Relaxed structures: Fm-3m CaO(100) on Fd-3m Ca2Ta2O7(100)

5 cells of CaO(100) on 1 of Ca2Ta2O7(100), with [031] along [011]; the film is strained by −2.9% and −2.9% in the plane and +1.7% along its normal. The learned potential PET-MAD placed the film on the substrate, for up to three pairs of terminations. DFT then relaxed up to 6 Å on each side of the interface, with the rest of the substrate held and the rest of the film rigid, and the same atoms of each slab alone.

The interface (54 Ca, 89 O and 14 Ta atoms), relaxed in r2SCAN+rVV10:
157
Lattice="7.3624 0 0 0 7.3624 0 0 0 51.2" pbc="T T F"
O 6.198 1.762 6.675
Ca 4.042 1.666 7.996
Ta 7.317 1.799 8.087
O 1.456 0.627 8.621
O 0.443 3.461 8.56
O 3.702 3.273 9.228
O 6.111 5.891 9.174
O 5.98 1.492 9.346
O 3.764 0.005 9.719
Ca 5.628 3.789 10.261
Ta 1.981 0.118 10.449
Ca 1.924 3.752 10.415
Ta 5.646 7.126 10.36
O 0.133 7.338 11.096
O 2.337 5.907 11.504
O 2.256 1.55 11.575
O 0.037 3.694 11.701
O 5.164 5.869 11.747
O 5.15 1.343 11.8
O 3.668 3.697 12.317
Ca 7.352 1.842 12.959
Ta 3.79 1.857 12.959
Ta 3.693 5.524 13.012
Ca 7.355 5.497 13.011
O 3.681 0 13.69
O 0 0 14.285
O 2.261 2.261 14.285
O 5.101 2.261 14.285
O 2.261 5.101 14.285
O 5.101 5.101 14.285
O 0 3.681 14.88
Ca 1.841 0 15.587
Ca 5.522 0 15.587
Ta 1.841 3.681 15.587
Ta 5.522 3.681 15.587
O 3.681 3.681 16.293
O 3.681 0 16.888
O 1.42 2.261 16.888
O 5.943 2.261 16.888
O 1.42 5.101 16.888
O 5.943 5.101 16.888
O 0 0 17.483
Ta 0 1.841 18.19
Ca 3.681 1.841 18.19
Ta 0 5.522 18.19
Ca 3.681 5.522 18.19
O 0 3.681 18.896
O 1.42 1.42 19.491
O 5.943 1.42 19.491
O 3.681 3.681 19.491
O 1.42 5.943 19.491
O 5.943 5.943 19.491
O 3.681 0 20.086
Ca 5.566 3.763 20.718
Ta 1.855 0 20.816
Ta 5.518 0.003 20.782
Ca 1.788 3.714 20.752
O 0 0.024 21.475
O 0.001 3.827 21.94
O 5.045 1.312 22.084
O 2.246 1.512 22.099
O 5.128 5.889 22.121
O 2.263 5.967 22.111
O 4.904 3.498 23.15
Ca 6.992 2.069 23.229
Ta 3.683 2.038 23.313
O 2.522 3.766 23.331
Ca 7.32 5.654 23.27
Ta 3.744 5.519 23.417
O 3.61 0 23.887
O 6.857 0.18 24.534
O 1.529 5.597 25.069
Ca 1.519 0.497 25.233
O 3.293 2.144 25.207
O 0.606 2.87 25.194
O 4.055 4.912 25.179
Ta 2.166 3.861 25.378
Ca 6.017 0.051 26.788
O 2.356 3.796 27.298
O 0.98 0.797 27.43
Ca 4.696 4.572 27.441
Ca 0.043 2.962 27.535
Ca 3.259 1.52 27.627
O 5.342 2.262 27.627
O 6.815 5.261 27.606
O 3.846 6.732 27.612
Ca 1.604 6.011 27.689
O 0.213 3.029 29.925
O 4.573 4.482 29.929
Ca 0.879 0.808 29.961
O 3.108 1.575 29.952
Ca 5.358 2.26 29.966
Ca 2.397 3.763 30.045
Ca 6.772 5.265 29.952
O 1.664 5.958 29.97
Ca 3.924 6.715 29.954
O 6.09 0.086 30.118
Ca 6.074 0.079 32.404
O 0.92 0.816 32.404
Ca 3.129 1.552 32.404
O 5.337 2.288 32.404
Ca 0.184 3.024 32.404
O 2.392 3.761 32.404
Ca 4.601 4.497 32.404
O 6.81 5.233 32.404
Ca 1.656 5.969 32.404
O 3.865 6.705 32.404
O 6.074 0.079 34.84
Ca 0.92 0.816 34.84
O 3.129 1.552 34.84
Ca 5.337 2.288 34.84
O 0.184 3.024 34.84
Ca 2.392 3.761 34.84
O 4.601 4.497 34.84
Ca 6.81 5.233 34.84
O 1.656 5.969 34.84
Ca 3.865 6.705 34.84
Ca 6.074 0.079 37.276
O 0.92 0.816 37.276
Ca 3.129 1.552 37.276
O 5.337 2.288 37.276
Ca 0.184 3.024 37.276
O 2.392 3.761 37.276
Ca 4.601 4.497 37.276
O 6.81 5.233 37.276
Ca 1.656 5.969 37.276
O 3.865 6.705 37.276
O 6.074 0.079 39.713
Ca 0.92 0.816 39.713
O 3.129 1.552 39.713
Ca 5.337 2.288 39.713
O 0.184 3.024 39.713
Ca 2.392 3.761 39.713
O 4.601 4.497 39.713
Ca 6.81 5.233 39.713
O 1.656 5.969 39.713
Ca 3.865 6.705 39.713
Ca 6.077 0.079 42.139
O 0.92 0.815 42.125
Ca 3.132 1.551 42.139
O 5.338 2.288 42.125
Ca 0.187 3.023 42.139
O 2.393 3.76 42.125
Ca 4.605 4.496 42.139
O 6.81 5.233 42.125
Ca 1.66 5.968 42.139
O 3.865 6.705 42.125
O 6.074 0.082 44.511
O 3.129 1.554 44.511
O 0.184 3.027 44.511
O 4.601 4.499 44.511
O 1.657 5.972 44.511
Ca 0.921 0.818 44.552
Ca 5.339 2.29 44.552
Ca 2.394 3.763 44.552
Ca 6.811 5.235 44.552
Ca 3.866 6.708 44.552

The strained slab of Fm-3m CaO(100) alone (40 Ca and 40 O atoms), relaxed in r2SCAN+rVV10:
80
Lattice="7.3624 0 0 0 7.3624 0 0 0 30.24" pbc="T T F"
Ca 6.061 0.059 6.64
Ca 3.116 1.531 6.641
Ca 0.171 3.004 6.641
Ca 4.589 4.476 6.64
Ca 1.644 5.949 6.641
O 0.908 0.795 6.667
O 5.325 2.267 6.667
O 2.38 3.74 6.667
O 6.798 5.212 6.667
O 3.853 6.685 6.667
O 6.061 0.059 9.032
Ca 0.907 0.795 9.043
O 3.116 1.531 9.032
Ca 5.325 2.268 9.043
O 0.171 3.004 9.032
Ca 2.38 3.74 9.043
O 4.589 4.476 9.032
Ca 6.797 5.213 9.043
O 1.644 5.949 9.032
Ca 3.853 6.685 9.043
Ca 6.061 0.059 11.464
O 0.907 0.795 11.464
Ca 3.116 1.532 11.464
O 5.325 2.268 11.464
Ca 0.171 3.004 11.464
O 2.38 3.74 11.464
Ca 4.588 4.476 11.464
O 6.797 5.213 11.464
Ca 1.644 5.949 11.464
O 3.852 6.685 11.464
O 6.061 0.059 13.9
Ca 0.907 0.795 13.9
O 3.116 1.532 13.9
Ca 5.325 2.268 13.9
O 0.171 3.004 13.9
Ca 2.38 3.74 13.9
O 4.588 4.476 13.9
Ca 6.797 5.213 13.9
O 1.644 5.949 13.9
Ca 3.852 6.685 13.9
Ca 6.061 0.059 16.336
O 0.907 0.795 16.336
Ca 3.116 1.532 16.336
O 5.325 2.268 16.336
Ca 0.171 3.004 16.336
O 2.38 3.74 16.336
Ca 4.588 4.476 16.336
O 6.797 5.213 16.336
Ca 1.644 5.949 16.336
O 3.852 6.685 16.336
O 6.061 0.059 18.773
Ca 0.907 0.795 18.773
O 3.116 1.532 18.773
Ca 5.325 2.268 18.773
O 0.171 3.004 18.773
Ca 2.38 3.74 18.773
O 4.588 4.476 18.773
Ca 6.797 5.213 18.773
O 1.644 5.949 18.773
Ca 3.852 6.685 18.773
Ca 6.065 0.058 21.199
O 0.908 0.795 21.185
Ca 3.12 1.531 21.199
O 5.325 2.268 21.185
Ca 0.175 3.003 21.199
O 2.38 3.74 21.185
Ca 4.592 4.476 21.199
O 6.797 5.213 21.185
Ca 1.647 5.948 21.199
O 3.853 6.685 21.185
O 6.061 0.061 23.571
Ca 0.909 0.797 23.612
O 3.116 1.534 23.571
Ca 5.326 2.27 23.612
O 0.172 3.006 23.571
Ca 2.381 3.743 23.612
O 4.589 4.479 23.571
Ca 6.799 5.215 23.612
O 1.644 5.951 23.571
Ca 3.854 6.688 23.612
